Relaxed structures: Fmmm Cs2P3(111) on Pnma YF3(010)

2 cells of Cs2P3(111) on 4 of YF3(010), with [10-1] along [001]; the film is strained by +1.4% and −3.5% in the plane and +1.0% along its normal. The learned potential PET-MAD placed the film on the substrate, for up to three pairs of terminations. DFT then relaxed up to 6 Å on each side of the interface, with the rest of the substrate held and the rest of the film rigid, and the same atoms of each slab alone.

The interface (32 Cs, 144 F, 48 P and 48 Y atoms), relaxed in r2SCAN+rVV10:
272
Lattice="-8.6792 0 0 -4.3396 -12.7395 0 0 0 60.48" pbc="T T F"
F -9.278 -11.733 7.814
F -4.939 -11.733 7.814
F -10.25 -8.549 7.814
F -5.91 -8.549 7.814
F -9.278 -5.363 7.814
F -4.939 -5.363 7.814
F -5.91 -2.179 7.814
F -1.571 -2.179 7.814
F -11.294 -12.609 9.039
F -6.954 -12.609 9.039
F -8.231 -9.422 9.039
F -3.891 -9.422 9.039
F -6.954 -6.239 9.039
F -2.614 -6.239 9.039
F -8.231 -3.052 9.039
F -3.891 -3.052 9.039
Y -10.507 -10.364 9.083
Y -6.168 -10.364 9.083
Y -9.02 -7.181 9.082
Y -4.68 -7.181 9.082
Y -6.168 -3.995 9.083
Y -1.828 -3.995 9.083
Y -4.68 -0.811 9.082
Y -0.341 -0.811 9.082
F -9.229 -11.687 10.399
F -4.889 -11.687 10.399
F -10.299 -8.502 10.4
F -5.959 -8.502 10.4
F -9.229 -5.317 10.399
F -4.889 -5.317 10.399
F -5.959 -2.133 10.4
F -1.619 -2.133 10.4
F -11.368 -10.599 11.233
F -7.028 -10.599 11.233
F -8.159 -7.412 11.233
F -3.819 -7.412 11.233
F -7.028 -4.229 11.233
F -2.689 -4.229 11.233
F -8.159 -1.043 11.233
F -3.819 -1.043 11.233
Y -8.407 -11.903 12.525
Y -4.067 -11.903 12.525
F -9.048 -9.688 12.534
F -4.709 -9.688 12.534
Y -11.126 -8.718 12.525
Y -6.786 -8.718 12.525
F -10.478 -6.506 12.535
F -6.138 -6.506 12.535
Y -8.407 -5.534 12.525
Y -4.067 -5.534 12.525
F -9.048 -3.319 12.534
F -4.709 -3.319 12.534
Y -6.786 -2.349 12.525
Y -2.446 -2.349 12.525
F -6.138 -0.136 12.535
F -1.799 -0.136 12.535
F -11.36 -10.613 13.814
F -7.02 -10.613 13.814
F -8.169 -7.428 13.814
F -3.829 -7.428 13.814
F -7.02 -4.243 13.814
F -2.68 -4.243 13.814
F -8.169 -1.058 13.814
F -3.829 -1.058 13.814
F -9.19 -11.681 14.676
F -4.85 -11.681 14.676
F -10.338 -8.496 14.676
F -5.999 -8.496 14.676
F -9.19 -5.311 14.676
F -4.85 -5.311 14.676
F -5.999 -2.127 14.676
F -1.659 -2.127 14.676
F -11.218 -12.605 15.954
F -6.879 -12.605 15.954
Y -10.577 -10.389 15.954
Y -6.238 -10.389 15.954
F -8.31 -9.42 15.954
F -3.97 -9.42 15.954
Y -8.951 -7.204 15.954
Y -4.611 -7.204 15.954
F -6.879 -6.236 15.954
F -2.539 -6.236 15.954
Y -6.238 -4.019 15.954
Y -1.898 -4.019 15.954
F -8.31 -3.051 15.954
F -3.97 -3.051 15.954
Y -8.951 -0.834 15.954
Y -4.611 -0.834 15.954
F -9.19 -11.681 17.231
F -4.85 -11.681 17.231
F -10.338 -8.496 17.231
F -5.999 -8.496 17.231
F -9.19 -5.311 17.231
F -4.85 -5.311 17.231
F -5.999 -2.127 17.231
F -1.659 -2.127 17.231
F -11.36 -10.613 18.094
F -7.02 -10.613 18.094
F -8.169 -7.428 18.094
F -3.829 -7.428 18.094
F -7.02 -4.243 18.094
F -2.68 -4.243 18.094
F -8.169 -1.058 18.094
F -3.829 -1.058 18.094
Y -8.408 -11.905 19.371
Y -4.068 -11.905 19.371
F -9.049 -9.689 19.371
F -4.709 -9.689 19.371
Y -11.121 -8.72 19.371
Y -6.781 -8.72 19.371
F -10.48 -6.504 19.371
F -6.14 -6.504 19.371
Y -8.408 -5.535 19.371
Y -4.068 -5.535 19.371
F -9.049 -3.319 19.371
F -4.709 -3.319 19.371
Y -6.781 -2.351 19.371
Y -2.441 -2.351 19.371
F -6.14 -0.134 19.371
F -1.801 -0.134 19.371
F -11.36 -10.613 20.649
F -7.02 -10.613 20.649
F -8.169 -7.428 20.649
F -3.829 -7.428 20.649
F -7.02 -4.243 20.649
F -2.68 -4.243 20.649
F -8.169 -1.058 20.649
F -3.829 -1.058 20.649
F -9.19 -11.681 21.511
F -4.85 -11.681 21.511
F -10.338 -8.496 21.511
F -5.999 -8.496 21.511
F -9.19 -5.311 21.511
F -4.85 -5.311 21.511
F -5.999 -2.127 21.511
F -1.659 -2.127 21.511
F -11.22 -12.596 22.783
F -6.881 -12.595 22.803
Y -10.566 -10.38 22.773
Y -6.232 -10.362 22.814
F -8.307 -9.424 22.777
F -3.953 -9.415 22.774
Y -8.938 -7.219 22.804
Y -4.624 -7.213 22.799
F -6.876 -6.23 22.799
F -2.541 -6.23 22.797
Y -6.219 -4.006 22.78
Y -1.88 -4.019 22.781
F -3.959 -3.053 22.777
F -8.303 -3.047 22.765
Y -8.959 -0.836 22.781
Y -4.616 -0.842 22.782
F -9.184 -11.69 24.055
F -4.853 -11.681 24.063
F -10.3 -8.514 24.1
F -5.954 -8.511 24.107
F -9.177 -5.336 24.062
F -4.856 -5.322 24.085
F -1.618 -2.156 24.102
F -5.968 -2.133 24.095
F -11.368 -10.597 24.899
F -3.76 -7.429 24.915
F -7.046 -4.207 24.87
F -2.681 -4.229 24.919
F -8.112 -1.066 24.887
F -3.771 -1.092 24.896
F -7.045 -10.559 24.964
F -8.078 -7.468 24.954
Y -8.347 -11.957 26.133
Y -12.688 -11.916 26.14
Y -8.292 -5.575 26.14
Y -11.181 -8.746 26.244
F -10.369 -6.482 26.235
Y -3.978 -5.557 26.171
F -1.725 -0.147 26.21
F -9.121 -9.651 26.336
F -4.766 -9.694 26.276
F -6.009 -6.567 26.309
F -9.083 -3.339 26.298
F -4.739 -3.289 26.262
Y -6.846 -2.377 26.272
Y -2.48 -2.385 26.262
F -6.053 -0.151 26.256
Y -6.835 -8.776 26.481
F -6.943 -4.312 27.366
F -8.126 -0.93 27.417
F -7.216 -10.76 27.522
F -11.434 -10.612 27.469
F -3.643 -7.291 27.503
F -8.132 -7.246 27.545
F -2.772 -4.244 27.518
F -3.729 -0.989 27.483
P -5.856 -9.174 29.693
Cs -5.872 -5.746 29.784
Cs -10.209 -6.089 29.913
Cs -12.381 -12.143 30.005
P -8.111 -3.021 30.013
Cs -7.989 -12.423 30.185
P -7.74 -8.768 30.688
P -4.021 -8.659 30.711
P -6.239 -2.292 30.781
P -1.286 -2.311 30.796
P -7.761 -7.314 32.28
P -4.048 -7.269 32.365
P -6.212 -1.014 32.527
P -1.275 -1.009 32.514
Cs -10.281 -9.98 33.17
Cs -3.776 -3.667 33.201
P -5.931 -6.744 33.255
P -8.084 -0.277 33.317
Cs -5.941 -10.2 33.363
Cs -8.12 -3.85 33.453
Cs -8.317 -7.201 36.05
Cs -1.807 -0.832 36.05
P -8.355 -10.763 36.21
P -1.845 -4.393 36.21
Cs -3.992 -7.458 36.289
Cs -6.161 -1.089 36.289
P -10.244 -10.128 36.991
P -3.734 -3.758 36.991
P -6.521 -10.07 37.082
P -8.691 -3.701 37.082
P -10.273 -8.778 38.664
P -3.764 -2.408 38.664
P -6.556 -8.735 38.763
P -8.725 -2.365 38.763
Cs -4.121 -11.407 39.464
P -8.442 -8.093 39.544
Cs -6.29 -5.037 39.464
P -1.933 -1.723 39.544
Cs -8.48 -11.654 39.688
Cs -1.971 -5.284 39.688
Cs -10.843 -8.605 42.34
Cs -4.333 -2.236 42.34
P -10.881 -12.167 42.499
P -4.371 -5.797 42.499
Cs -6.518 -8.862 42.578
Cs -8.687 -2.493 42.578
P -4.09 -11.532 43.281
P -6.26 -5.162 43.281
P -9.047 -11.474 43.372
P -2.538 -5.105 43.372
P -4.12 -10.182 44.954
P -6.29 -3.812 44.954
P -9.082 -10.139 45.052
P -2.572 -3.769 45.052
P -10.968 -9.497 45.834
Cs -8.816 -6.441 45.754
P -4.459 -3.127 45.834
Cs -2.307 -0.071 45.754
Cs -4.497 -6.688 45.977
Cs -6.667 -0.318 45.977
Cs -4.674 -10.107 48.58
Cs -6.844 -3.737 48.58
Cs -8.993 -10.309 48.839
P -6.878 -7.279 48.775
Cs -2.484 -3.939 48.839
P -0.368 -0.909 48.775
P -8.737 -6.626 49.623
P -5.024 -6.62 49.636
P -2.227 -0.256 49.623
P -7.194 -0.25 49.636
P -11.534 -11.592 51.265
P -6.556 -11.638 51.294
P -8.726 -5.268 51.294
P -5.024 -5.222 51.265
Cs -11.277 -7.877 51.924
Cs -4.768 -1.507 51.924
P -4.704 -10.954 52.116
P -6.874 -4.584 52.116
Cs -6.852 -8.114 52.309
Cs -9.022 -1.744 52.309

The strained slab of Fmmm Cs2P3(111) alone (32 Cs and 48 P atoms), relaxed in r2SCAN+rVV10:
80
Lattice="-8.6792 0 0 -4.3396 -12.7395 0 0 0 35.84" pbc="T T F"
Cs -12.402 -12.164 6.692
Cs -5.891 -5.794 6.693
P -5.879 -9.291 6.787
P -8.051 -2.919 6.784
Cs -7.978 -12.406 6.997
Cs -10.147 -6.038 6.999
P -7.742 -8.7 7.678
P -4.019 -8.658 7.668
P -6.191 -2.291 7.669
P -1.234 -2.332 7.68
P -7.744 -7.293 9.31
P -4.008 -7.264 9.316
P -6.179 -0.893 9.313
P -1.236 -0.921 9.307
Cs -10.259 -9.964 10.107
Cs -3.751 -3.592 10.107
P -5.881 -6.598 10.154
P -8.052 -0.231 10.155
Cs -5.903 -10.142 10.332
Cs -8.075 -3.773 10.331
Cs -8.265 -7.198 12.953
Cs -1.755 -0.828 12.953
P -8.303 -10.759 13.113
P -1.793 -4.39 13.113
Cs -3.939 -7.455 13.191
Cs -6.109 -1.085 13.191
P -10.191 -10.124 13.894
P -3.682 -3.755 13.894
P -6.469 -10.067 13.985
P -8.639 -3.697 13.985
P -10.221 -8.775 15.567
P -3.711 -2.405 15.567
P -6.503 -8.732 15.665
P -8.673 -2.362 15.665
Cs -4.069 -11.403 16.367
P -8.39 -8.09 16.447
Cs -6.238 -5.034 16.367
P -1.881 -1.72 16.447
Cs -8.428 -11.65 16.59
Cs -1.919 -5.281 16.59
Cs -10.79 -8.602 19.242
Cs -4.281 -2.232 19.242
P -10.829 -12.163 19.402
P -4.319 -5.794 19.402
Cs -6.465 -8.859 19.481
Cs -8.635 -2.489 19.481
P -4.038 -11.528 20.183
P -6.208 -5.159 20.183
P -8.995 -11.471 20.275
P -2.485 -5.101 20.275
P -4.067 -10.179 21.856
P -6.237 -3.809 21.856
P -9.029 -10.136 21.955
P -2.52 -3.766 21.955
P -10.916 -9.494 22.736
Cs -8.764 -6.438 22.656
P -4.407 -3.124 22.736
Cs -2.255 -0.068 22.656
Cs -4.445 -6.684 22.88
Cs -6.615 -0.315 22.88
Cs -4.622 -10.103 25.483
Cs -6.791 -3.734 25.483
Cs -8.941 -10.306 25.741
P -6.825 -7.276 25.678
Cs -2.431 -3.936 25.741
P -0.316 -0.906 25.678
P -8.685 -6.623 26.525
P -4.972 -6.616 26.538
P -2.175 -0.253 26.525
P -7.142 -0.247 26.538
P -11.482 -11.589 28.168
P -6.504 -11.635 28.197
P -8.674 -5.265 28.197
P -4.972 -5.219 28.168
Cs -11.225 -7.873 28.826
Cs -4.715 -1.504 28.826
P -4.652 -10.951 29.018
P -6.822 -4.581 29.018
Cs -6.8 -8.111 29.211
Cs -8.97 -1.741 29.211
